Relaxed structures from a DFT study of CO adsorbed on GaN(0001), with NH2 on three in four of the top Ga atoms and NH3 on the rest

They can include metastable forms and reference structures, such as a clean host or a free molecule. Learned potentials proposed many of the starting structures, and made any amorphous part.

A slab (CGa48H36N60O), relaxed in r2SCAN+rVV10 with the first 57 atoms held:
146
Lattice="11.0056 0 0 -5.5028 9.5311 0 0 0 29" pbc="T T F"
H 1.828 0.011 5
H -0.904 1.588 5
H 1.828 3.165 5
H 7.331 3.188 5
H 4.598 4.766 5
H 7.33 6.342 5
H 1.827 6.365 5
H -0.904 7.942 5
H 1.828 9.52 5
N 7.339 0.003 6.02
N 4.586 1.588 5.954
N 10.085 1.588 6.02
N 1.836 3.18 6.02
N 7.339 3.174 6.02
N -0.917 4.766 5.954
N 4.582 4.766 6.02
N -3.667 6.357 6.02
N 1.836 6.351 6.02
N -0.921 7.942 6.02
N 4.586 7.943 5.954
N -3.667 9.528 6.02
Ga 3.708 0.068 6.603
Ga 0.917 1.588 6.64
Ga 6.341 1.589 6.604
Ga 3.708 3.109 6.603
Ga -1.795 3.245 6.604
Ga 0.839 4.766 6.603
Ga 6.42 4.766 6.64
Ga -1.795 6.286 6.603
Ga 3.708 6.422 6.603
Ga 0.917 7.943 6.64
Ga 6.342 7.943 6.603
Ga 3.708 9.463 6.604
N 3.668 0 8.56
N 9.171 0 8.56
N 0.917 1.589 8.56
N 6.42 1.589 8.56
N -1.834 3.177 8.56
N 3.668 3.177 8.56
N 0.917 4.766 8.56
N 6.42 4.766 8.56
N -1.834 6.354 8.56
N 3.668 6.354 8.56
N -4.586 7.943 8.56
N 0.917 7.943 8.56
Ga 1.834 0 9.198
Ga 7.337 0 9.198
Ga -0.917 1.589 9.198
Ga 4.586 1.589 9.198
Ga 1.834 3.177 9.198
Ga 7.337 3.177 9.198
Ga -0.917 4.766 9.198
Ga 4.586 4.766 9.198
Ga -3.668 6.354 9.198
Ga 1.834 6.354 9.198
Ga -0.917 7.943 9.198
Ga 4.586 7.943 9.198
N 1.836 0.004 11.144
N -0.912 1.586 11.137
N 4.586 1.587 11.146
N 1.83 3.172 11.136
N 7.337 3.184 11.137
N -0.919 4.767 11.146
N 4.592 4.765 11.136
N 1.832 6.36 11.136
N 7.334 6.354 11.144
N -0.915 7.94 11.144
N 4.588 7.944 11.146
N 1.829 9.529 11.137
Ga 9.165 0.005 11.781
Ga 0.917 1.588 11.804
Ga 6.427 1.593 11.781
Ga 3.665 3.182 11.777
Ga 9.171 3.169 11.782
Ga 0.923 4.767 11.776
Ga 6.421 4.766 11.804
Ga 3.667 6.349 11.777
Ga -1.84 6.356 11.792
Ga -4.581 7.947 11.792
Ga 0.916 7.944 11.803
Ga -1.833 9.526 11.791
N 9.157 0.006 13.722
N 0.918 1.587 13.743
N 6.431 1.601 13.722
N 3.662 3.186 13.715
N 9.175 3.162 13.723
N 0.927 4.767 13.714
N 6.422 4.768 13.743
N 3.665 6.346 13.714
N -1.844 6.351 13.746
N 0.915 7.945 13.742
N -4.583 7.955 13.745
N -1.825 9.525 13.745
Ga 4.592 1.603 14.285
Ga -0.908 4.754 14.286
Ga 4.571 7.942 14.286
Ga 1.844 0.015 14.405
Ga 7.324 0.005 14.395
Ga 10.094 1.576 14.399
Ga 1.832 3.18 14.393
Ga 7.346 3.189 14.399
Ga 4.585 4.764 14.393
Ga 1.838 6.356 14.389
Ga 7.32 6.357 14.405
Ga -0.909 7.928 14.405
N 7.179 0.066 16.309
N 1.987 0.165 16.308
N 10.106 1.415 16.312
N 4.642 1.697 16.277
N 1.735 3.2 16.306
N 7.477 3.276 16.312
N -0.856 4.658 16.277
N 4.616 4.671 16.306
N 1.888 6.426 16.303
N 7.121 6.401 16.308
N -0.847 7.731 16.308
N 4.47 7.94 16.275
H 4.688 2.701 16.539
H -0.009 4.117 16.539
H 3.581 7.483 16.548
H 5.481 1.182 16.591
H 3.783 1.285 16.648
H 1.841 2.222 16.588
H -1.722 4.185 16.587
H 5.409 5.253 16.589
H 0.98 6.814 16.574
H 5.255 7.401 16.649
H 4.497 8.923 16.593
H 8.041 0.43 16.707
H -0.068 1.869 16.68
H 9.348 1.965 16.707
H 7.375 2.342 16.704
H 2.56 3.644 16.698
H 6.669 3.77 16.679
H 3.818 5.161 16.699
H 1.866 5.488 16.694
H -0.787 5.606 16.654
H -3.652 7.3 16.71
H -1.741 7.479 16.711
H 1.649 8.641 16.653
H -2.851 9.045 16.706
H 1.12 0.091 16.828
H 7.617 5.685 16.826
H -0.477 8.519 16.828
C 2.352 7.777 19.15
O 1.295 7.579 19.489

A slab (CGa48H36N60O), relaxed in r2SCAN+rVV10 with the first 57 atoms held:
146
Lattice="11.0056 0 0 -5.5028 9.5311 0 0 0 29" pbc="T T F"
H 1.828 0.011 5
H -0.904 1.588 5
H 1.828 3.165 5
H 7.331 3.188 5
H 4.598 4.766 5
H 7.33 6.342 5
H 1.827 6.365 5
H -0.904 7.942 5
H 1.828 9.52 5
N 7.339 0.003 6.02
N 4.586 1.588 5.954
N 10.085 1.588 6.02
N 1.836 3.18 6.02
N 7.339 3.174 6.02
N -0.917 4.766 5.954
N 4.582 4.766 6.02
N -3.667 6.357 6.02
N 1.836 6.351 6.02
N -0.921 7.942 6.02
N 4.586 7.943 5.954
N -3.667 9.528 6.02
Ga 3.708 0.068 6.603
Ga 0.917 1.588 6.64
Ga 6.341 1.589 6.604
Ga 3.708 3.109 6.603
Ga -1.795 3.245 6.604
Ga 0.839 4.766 6.603
Ga 6.42 4.766 6.64
Ga -1.795 6.286 6.603
Ga 3.708 6.422 6.603
Ga 0.917 7.943 6.64
Ga 6.342 7.943 6.603
Ga 3.708 9.463 6.604
N 3.668 0 8.56
N 9.171 0 8.56
N 0.917 1.589 8.56
N 6.42 1.589 8.56
N -1.834 3.177 8.56
N 3.668 3.177 8.56
N 0.917 4.766 8.56
N 6.42 4.766 8.56
N -1.834 6.354 8.56
N 3.668 6.354 8.56
N -4.586 7.943 8.56
N 0.917 7.943 8.56
Ga 1.834 0 9.198
Ga 7.337 0 9.198
Ga -0.917 1.589 9.198
Ga 4.586 1.589 9.198
Ga 1.834 3.177 9.198
Ga 7.337 3.177 9.198
Ga -0.917 4.766 9.198
Ga 4.586 4.766 9.198
Ga -3.668 6.354 9.198
Ga 1.834 6.354 9.198
Ga -0.917 7.943 9.198
Ga 4.586 7.943 9.198
N 1.836 0.003 11.144
N -0.912 1.586 11.137
N 4.586 1.587 11.146
N 1.83 3.172 11.136
N 7.337 3.183 11.137
N -0.919 4.767 11.146
N 4.592 4.765 11.136
N 1.832 6.36 11.136
N 7.334 6.354 11.144
N -0.915 7.94 11.144
N 4.587 7.944 11.146
N 1.829 9.528 11.137
Ga 9.164 0.004 11.78
Ga 0.917 1.587 11.803
Ga 6.427 1.593 11.782
Ga 3.665 3.182 11.777
Ga 9.171 3.169 11.781
Ga 0.923 4.767 11.777
Ga 6.421 4.766 11.804
Ga 3.667 6.348 11.777
Ga -1.84 6.356 11.791
Ga -4.581 7.947 11.791
Ga 0.916 7.944 11.804
Ga -1.833 9.526 11.792
N 9.155 0.004 13.721
N 0.917 1.586 13.742
N 6.432 1.6 13.724
N 3.662 3.185 13.715
N 9.175 3.162 13.722
N 0.927 4.767 13.715
N 6.422 4.767 13.743
N 3.665 6.345 13.715
N -1.845 6.35 13.745
N 0.915 7.944 13.743
N -4.584 7.954 13.745
N -1.825 9.524 13.746
Ga 4.592 1.602 14.287
Ga -0.909 4.754 14.285
Ga 4.571 7.941 14.286
Ga 1.844 0.014 14.406
Ga 7.323 0.002 14.399
Ga 10.091 1.575 14.393
Ga 1.831 3.179 14.392
Ga 7.346 3.188 14.399
Ga 4.585 4.763 14.393
Ga 1.838 6.355 14.393
Ga 7.32 6.356 14.405
Ga -0.91 7.927 14.405
N 7.184 0.074 16.313
N 1.99 0.167 16.306
N 10.109 1.419 16.307
N 4.649 1.698 16.278
N 1.738 3.193 16.307
N 7.485 3.278 16.313
N -0.851 4.665 16.275
N 4.62 4.669 16.306
N 1.904 6.432 16.306
N 7.12 6.407 16.308
N -0.848 7.73 16.308
N 4.466 7.941 16.277
H 4.695 2.703 16.539
H -0.005 4.123 16.536
H 3.573 7.479 16.54
H 5.49 1.184 16.59
H 1.858 2.215 16.584
H -1.716 4.196 16.592
H 5.413 5.251 16.587
H -0.777 5.615 16.648
H 1.003 6.826 16.588
H 5.252 7.402 16.649
H 4.494 8.925 16.59
H 8.045 0.451 16.701
H 3.791 1.286 16.654
H -0.051 1.866 16.651
H 9.366 1.989 16.703
H 7.379 2.346 16.706
H 2.559 3.645 16.699
H 6.68 3.778 16.682
H 3.822 5.159 16.7
H 1.882 5.497 16.701
H -3.658 7.311 16.702
H -1.744 7.483 16.709
H 1.657 8.658 16.68
H -2.842 9.055 16.709
H 1.131 0.104 16.841
H 7.623 5.698 16.83
H -0.476 8.518 16.826
C 0.442 2.401 19.235
O -0.329 3.218 19.325

A slab (CGa48H36N60O), relaxed in r2SCAN+rVV10 with the first 57 atoms held:
146
Lattice="11.0056 0 0 -5.5028 9.5311 0 0 0 29" pbc="T T F"
H 1.828 0.011 5
H -0.904 1.588 5
H 1.828 3.165 5
H 7.331 3.188 5
H 4.598 4.766 5
H 7.33 6.342 5
H 1.827 6.365 5
H -0.904 7.942 5
H 1.828 9.52 5
N 7.339 0.003 6.02
N 4.586 1.588 5.954
N 10.085 1.588 6.02
N 1.836 3.18 6.02
N 7.339 3.174 6.02
N -0.917 4.766 5.954
N 4.582 4.766 6.02
N -3.667 6.357 6.02
N 1.836 6.351 6.02
N -0.921 7.942 6.02
N 4.586 7.943 5.954
N -3.667 9.528 6.02
Ga 3.708 0.068 6.603
Ga 0.917 1.588 6.64
Ga 6.341 1.589 6.604
Ga 3.708 3.109 6.603
Ga -1.795 3.245 6.604
Ga 0.839 4.766 6.603
Ga 6.42 4.766 6.64
Ga -1.795 6.286 6.603
Ga 3.708 6.422 6.603
Ga 0.917 7.943 6.64
Ga 6.342 7.943 6.603
Ga 3.708 9.463 6.604
N 3.668 0 8.56
N 9.171 0 8.56
N 0.917 1.589 8.56
N 6.42 1.589 8.56
N -1.834 3.177 8.56
N 3.668 3.177 8.56
N 0.917 4.766 8.56
N 6.42 4.766 8.56
N -1.834 6.354 8.56
N 3.668 6.354 8.56
N -4.586 7.943 8.56
N 0.917 7.943 8.56
Ga 1.834 0 9.198
Ga 7.337 0 9.198
Ga -0.917 1.589 9.198
Ga 4.586 1.589 9.198
Ga 1.834 3.177 9.198
Ga 7.337 3.177 9.198
Ga -0.917 4.766 9.198
Ga 4.586 4.766 9.198
Ga -3.668 6.354 9.198
Ga 1.834 6.354 9.198
Ga -0.917 7.943 9.198
Ga 4.586 7.943 9.198
N 1.836 0.003 11.144
N -0.912 1.586 11.137
N 4.586 1.587 11.146
N 1.83 3.172 11.136
N 7.337 3.183 11.138
N -0.919 4.766 11.146
N 4.592 4.765 11.136
N 1.832 6.36 11.136
N 7.334 6.354 11.144
N -0.916 7.94 11.144
N 4.587 7.944 11.146
N 1.829 9.528 11.137
Ga 9.165 0.004 11.782
Ga 0.917 1.587 11.803
Ga 6.427 1.593 11.782
Ga 3.665 3.182 11.776
Ga 9.171 3.169 11.782
Ga 0.923 4.767 11.777
Ga 6.421 4.766 11.804
Ga 3.667 6.349 11.776
Ga -1.84 6.356 11.792
Ga -4.581 7.947 11.792
Ga 0.916 7.944 11.803
Ga -1.833 9.526 11.792
N 9.156 0.005 13.723
N 0.917 1.586 13.743
N 6.432 1.599 13.723
N 3.663 3.185 13.714
N 9.175 3.161 13.723
N 0.927 4.767 13.714
N 6.422 4.767 13.743
N 3.665 6.345 13.713
N -1.845 6.35 13.745
N 0.914 7.945 13.741
N -4.584 7.954 13.746
N -1.825 9.524 13.746
Ga 4.592 1.602 14.286
Ga -0.909 4.754 14.286
Ga 4.571 7.941 14.285
Ga 1.844 0.015 14.405
Ga 7.323 0.002 14.398
Ga 10.093 1.576 14.399
Ga 1.832 3.179 14.39
Ga 7.346 3.188 14.399
Ga 4.585 4.763 14.393
Ga 1.837 6.357 14.389
Ga 7.32 6.356 14.405
Ga -0.91 7.927 14.406
N 7.182 0.068 16.312
N 1.986 0.164 16.308
N 10.108 1.415 16.313
N 4.648 1.694 16.277
N 1.753 3.198 16.305
N 7.478 3.275 16.312
N -0.86 4.659 16.275
N 4.616 4.668 16.306
N 1.904 6.417 16.303
N 7.119 6.402 16.308
N -0.846 7.731 16.307
N 4.465 7.934 16.277
H 4.695 2.698 16.54
H -0.018 4.119 16.547
H 3.574 7.469 16.54
H 5.489 1.179 16.588
H 1.848 2.218 16.585
H -1.726 4.188 16.587
H 5.411 5.246 16.59
H 1.004 6.81 16.591
H 5.253 7.397 16.646
H 4.489 8.918 16.592
H 8.043 0.441 16.705
H 3.791 1.282 16.652
H -0.061 1.862 16.68
H 9.355 1.974 16.708
H 7.376 2.342 16.704
H 2.596 3.626 16.679
H 6.671 3.77 16.681
H 3.82 5.162 16.701
H 1.868 5.468 16.666
H -0.787 5.603 16.66
H -3.65 7.303 16.707
H -1.738 7.475 16.712
H 1.648 8.651 16.677
H -2.848 9.045 16.703
H 1.12 0.081 16.828
H 7.616 5.687 16.827
H -0.476 8.518 16.828
C 1.192 4.62 19.166
O 2.239 4.407 19.524
